Relaxed crystal structures

Zr2SiO6 (P42/mnm), relaxed in r2SCAN:
{"group": "P4_2/mnm", "cell": {"a": 4.636, "c": 9.209}, "sites": [["Zr", "4e", 0, 0, 0.3332], ["Si", "2a", 0, 0, 0], ["O", "4f", 0.2801, 0.2801, 0], ["O", "8j", 0.3168, 0.3168, 0.3547]]}

Zr2SiO6 (C2/c), relaxed in r2SCAN:
{"group": "C2/c", "cell": {"a": 15.251, "b": 10.43, "c": 4.964, "beta": 108.18}, "sites": [["Zr", "4e", 0, 0.1244, 0.25], ["Zr", "4e", 0, 0.6221, 0.25], ["Zr", "8f", 0.1754, 0.3785, 0.4512], ["Si", "8f", 0.1612, 0.1269, 0.888], ["O", "8f", 0.2462, 0.0541, 0.1279], ["O", "8f", 0.08, 0.0404, 0.6636], ["O", "8f", 0.2181, 0.1978, 0.6923], ["O", "8f", 0.1057, 0.2162, 0.0549], ["O", "8f", 0.0612, 0.2867, 0.4993], ["O", "8f", 0.0916, 0.473, 0.0933]]}

Zr2SiO6 (P-1), relaxed in r2SCAN:
{"group": "P-1", "cell": {"a": 29.022, "b": 4.896, "c": 6.303, "alpha": 66.83, "beta": 67.22, "gamma": 90.01}, "sites": [["Zr", "2i", 0.0199, 0.375, 0.7524], ["Zr", "2i", 0.1813, 0.3751, 0.7465], ["Zr", "2i", 0.8582, 0.3773, 0.7592], ["Zr", "2i", 0.3448, 0.3638, 0.7413], ["Zr", "2i", 0.6982, 0.3816, 0.7652], ["Zr", "2i", 0.5237, 0.3746, 0.7423], ["Zr", "2i", 0.4334, 0.8668, 0.7555], ["Zr", "2i", 0.6094, 0.8645, 0.7638], ["Si", "2i", 0.7788, 0.884, 0.754], ["Si", "2i", 0.94, 0.8796, 0.7483], ["Si", "2i", 0.1014, 0.8764, 0.7428], ["Si", "2i", 0.2642, 0.8841, 0.732], ["O", "2i", 0.8079, 0.9605, 0.9086], ["O", "2i", 0.7231, 0.6592, 0.915], ["O", "2i", 0.8155, 0.6957, 0.6065], ["O", "2i", 0.7655, 0.2132, 0.5992], ["O", "2i", 0.9689, 0.9537, 0.9051], ["O", "2i", 0.8846, 0.6461, 0.9089], ["O", "2i", 0.9773, 0.6956, 0.5985], ["O", "2i", 0.9263, 0.2113, 0.6], ["O", "2i", 0.1309, 0.9489, 0.8981], ["O", "2i", 0.0462, 0.6431, 0.9036], ["O", "2i", 0.1384, 0.6922, 0.5924], ["O", "2i", 0.0878, 0.2077, 0.5938], ["O", "2i", 0.2923, 0.9426, 0.8952], ["O", "2i", 0.2103, 0.6383, 0.8906], ["O", "2i", 0.3081, 0.7544, 0.5554], ["O", "2i", 0.2488, 0.2133, 0.5936], ["O", "2i", 0.4602, 0.0251, 0.9515], ["O", "2i", 0.3705, 0.539, 0.9361], ["O", "2i", 0.4918, 0.7196, 0.5502], ["O", "2i", 0.4119, 0.2305, 0.5535], ["O", "2i", 0.6394, 0.0145, 0.9529], ["O", "2i", 0.5479, 0.5258, 0.9527], ["O", "2i", 0.6562, 0.6372, 0.5939], ["O", "2i", 0.589, 0.2314, 0.5513]]}

Zr2SiO6 (P-1), relaxed in r2SCAN:
{"group": "P-1", "cell": {"a": 7.421, "b": 4.91, "c": 6.192, "alpha": 69.18, "beta": 111.56, "gamma": 87.48}, "sites": [["Zr", "2i", 0.3795, 0.1452, 0.1463], ["Zr", "2i", 0.759, 0.4889, 0.5137], ["Si", "2i", 0.0812, 0.8375, 0.819], ["O", "2i", 0.1937, 0.8392, 0.1029], ["O", "2i", 0.8704, 0.7213, 0.7647], ["O", "2i", 0.2494, 0.5893, 0.8351], ["O", "2i", 0.0227, 0.1917, 0.6236], ["O", "2i", 0.5244, 0.2719, 0.4407], ["O", "2i", 0.6105, 0.8553, 0.2044]]}

Zr2SiO6 (P-1), relaxed in r2SCAN:
{"group": "P-1", "cell": {"a": 5.504, "b": 5.445, "c": 28.221, "alpha": 92.56, "beta": 87.13, "gamma": 105.78}, "sites": [["Zr", "2i", 0.8468, 0.6668, 0.8058], ["Zr", "2i", 0.7109, 0.7881, 0.6792], ["Zr", "2i", 0.3291, 0.1705, 0.6398], ["Zr", "2i", 0.1904, 0.3097, 0.5201], ["Zr", "2i", 0.2332, 0.261, 0.8334], ["Zr", "2i", 0.7237, 0.2545, 0.9013], ["Zr", "2i", 0.3154, 0.7164, 0.9186], ["Zr", "2i", 0.2028, 0.277, 0.0079], ["Si", "2i", 0.0871, 0.4148, 0.7193], ["Si", "2i", 0.4718, 0.0302, 0.7588], ["Si", "2i", 0.5717, 0.9289, 0.5602], ["Si", "2i", 0.9474, 0.5521, 0.5992], ["O", "2i", 0.0978, 0.4148, 0.7768], ["O", "2i", 0.9037, 0.5964, 0.7169], ["O", "2i", 0.3595, 0.508, 0.6911], ["O", "2i", 0.9929, 0.1378, 0.6923], ["O", "2i", 0.1925, 0.9342, 0.7849], ["O", "2i", 0.5745, 0.3045, 0.7863], ["O", "2i", 0.6433, 0.8384, 0.7646], ["O", "2i", 0.4671, 0.0381, 0.7016], ["O", "2i", 0.5794, 0.92, 0.6175], ["O", "2i", 0.3875, 0.1134, 0.559], ["O", "2i", 0.8408, 0.028, 0.5315], ["O", "2i", 0.4728, 0.6583, 0.5316], ["O", "2i", 0.6772, 0.4528, 0.6275], ["O", "2i", 0.0463, 0.8236, 0.6275], ["O", "2i", 0.1309, 0.3671, 0.6009], ["O", "2i", 0.9405, 0.5607, 0.5418], ["O", "2i", 0.8871, 0.0229, 0.8533], ["O", "2i", 0.5427, 0.5391, 0.8639], ["O", "2i", 0.3829, 0.0361, 0.8776], ["O", "2i", 0.0349, 0.5274, 0.8649], ["O", "2i", 0.8545, 0.0598, 0.0342], ["O", "2i", 0.5045, 0.5521, 0.0451], ["O", "2i", 0.3492, 0.0605, 0.0547], ["O", "2i", 0.0036, 0.5545, 0.0457]]}

Zr2SiO6 (P21/c), relaxed in r2SCAN:
{"group": "P2_1/c", "cell": {"a": 5.401, "b": 14.246, "c": 5.523, "beta": 106.21}, "sites": [["Zr", "4e", 0.9426, 0.1351, 0.5832], ["Zr", "4e", 0.5197, 0.1869, 0.9666], ["Si", "4e", 0.3003, 0.04, 0.2009], ["O", "4e", 0.2073, 0.0884, 0.9205], ["O", "4e", 0.5743, 0.0955, 0.304], ["O", "4e", 0.104, 0.058, 0.3646], ["O", "4e", 0.3131, 0.9266, 0.1873], ["O", "4e", 0.2757, 0.2243, 0.6287], ["O", "4e", 0.7906, 0.2511, 0.2802]]}

Zr2SiO6 (C2), relaxed in r2SCAN:
{"group": "C2", "cell": {"a": 8.793, "b": 6.594, "c": 28.021, "beta": 86.41}, "sites": [["Zr", "4c", 0.3383, 0.7565, 0.8055], ["Zr", "4c", 0.7091, 0.2495, 0.6802], ["Zr", "4c", 0.8277, 0.75, 0.6404], ["Zr", "4c", 0.1901, 0.2499, 0.5201], ["Zr", "4c", 0.2335, 0.2436, 0.8359], ["Zr", "4c", 0.4814, 0.502, 0.9015], ["Zr", "4c", 0.5509, 0.0109, 0.919], ["Zr", "4c", 0.2153, 0.7538, 0.0089], ["Si", "4c", 0.5839, 0.7507, 0.7203], ["Si", "4c", 0.4678, 0.2515, 0.7598], ["Si", "4c", 0.0702, 0.75, 0.5604], ["Si", "4c", 0.9474, 0.2501, 0.5997], ["O", "4c", 0.5912, 0.7569, 0.778], ["O", "4c", 0.4015, 0.7494, 0.7187], ["O", "4c", 0.6728, 0.9339, 0.6915], ["O", "4c", 0.6743, 0.5654, 0.6928], ["O", "4c", 0.3757, 0.0637, 0.7861], ["O", "4c", 0.3835, 0.4393, 0.788], ["O", "4c", 0.6487, 0.2412, 0.7647], ["O", "4c", 0.4612, 0.2528, 0.7023], ["O", "4c", 0.0786, 0.7503, 0.6181], ["O", "4c", 0.8867, 0.7497, 0.5593], ["O", "4c", 0.1559, 0.9344, 0.5316], ["O", "4c", 0.1562, 0.5655, 0.5317], ["O", "4c", 0.8611, 0.0653, 0.6283], ["O", "4c", 0.8612, 0.4348, 0.6285], ["O", "4c", 0.1307, 0.2493, 0.6012], ["O", "4c", 0.9394, 0.2504, 0.542], ["O", "4c", 0.1771, 0.9523, 0.8547], ["O", "4c", 0.2458, 0.539, 0.8653], ["O", "4c", 0.4204, 0.2132, 0.8795], ["O", "4c", 0.4909, 0.7862, 0.8643], ["O", "4c", 0.3595, 0.9652, 0.9667], ["O", "4c", 0.2951, 0.5395, 0.9558], ["O", "4c", 0.1156, 0.2183, 0.9416], ["O", "4c", 0.0452, 0.7903, 0.9558]]}

Zr2SiO6 (P21/c), relaxed in r2SCAN:
{"group": "P2_1/c", "cell": {"a": 7.623, "b": 10.622, "c": 4.936, "beta": 108.5}, "sites": [["Zr", "4e", 0.5144, 0.8745, 0.274], ["Zr", "4e", 0.8513, 0.132, 0.4343], ["Si", "4e", 0.8257, 0.8794, 0.8996], ["O", "4e", 0.9931, 0.8062, 0.1425], ["O", "4e", 0.6693, 0.7897, 0.6768], ["O", "4e", 0.9383, 0.9491, 0.7025], ["O", "4e", 0.7001, 0.9649, 0.0499], ["O", "4e", 0.6316, 0.0481, 0.487], ["O", "4e", 0.6788, 0.2148, 0.0665]]}

Zr2SiO6 (P2/c), relaxed in r2SCAN:
{"group": "P2/c", "cell": {"a": 5.668, "b": 14.87, "c": 5.628, "beta": 114.67}, "sites": [["Zr", "2e", 0, 0.062, 0.25], ["Zr", "2e", 0, 0.4238, 0.25], ["Zr", "2f", 0.5, 0.2635, 0.25], ["Zr", "2f", 0.5, 0.8717, 0.25], ["Si", "2e", 0, 0.7264, 0.25], ["Si", "2f", 0.5, 0.5787, 0.25], ["O", "4g", 0.0854, 0.3274, 0.0233], ["O", "4g", 0.2198, 0.0316, 0.6469], ["O", "4g", 0.2319, 0.4792, 0.6638], ["O", "4g", 0.2609, 0.2134, 0.8421], ["O", "4g", 0.2884, 0.1599, 0.3487], ["O", "4g", 0.414, 0.3632, 0.4811]]}

Zr2SiO6 (P2/c), relaxed in r2SCAN:
{"group": "P2/c", "cell": {"a": 5.637, "b": 29.96, "c": 5.645, "beta": 114.99}, "sites": [["Zr", "2e", 0, 0.0287, 0.25], ["Zr", "2f", 0.5, 0.9322, 0.25], ["Zr", "2f", 0.5, 0.1265, 0.25], ["Zr", "2e", 0, 0.838, 0.25], ["Zr", "2e", 0, 0.2283, 0.25], ["Zr", "2f", 0.5, 0.3083, 0.25], ["Zr", "2f", 0.5, 0.6154, 0.25], ["Zr", "2e", 0, 0.5384, 0.25], ["Si", "2f", 0.5, 0.7658, 0.25], ["Si", "2e", 0, 0.693, 0.25], ["Si", "2e", 0, 0.385, 0.25], ["Si", "2f", 0.5, 0.4615, 0.25], ["O", "4g", 0.2146, 0.0195, 0.6573], ["O", "4g", 0.284, 0.0776, 0.3425], ["O", "4g", 0.7159, 0.1145, 0.6511], ["O", "4g", 0.7888, 0.1759, 0.3454], ["O", "4g", 0.7625, 0.2044, 0.8412], ["O", "4g", 0.587, 0.2604, 0.0241], ["O", "4g", 0.9129, 0.2782, 0.4812], ["O", "4g", 0.7309, 0.336, 0.6638], ["O", "4g", 0.2698, 0.3565, 0.3368], ["O", "4g", 0.0876, 0.4133, 0.5203], ["O", "4g", 0.4127, 0.433, 0.9799], ["O", "4g", 0.2299, 0.4899, 0.163]]}
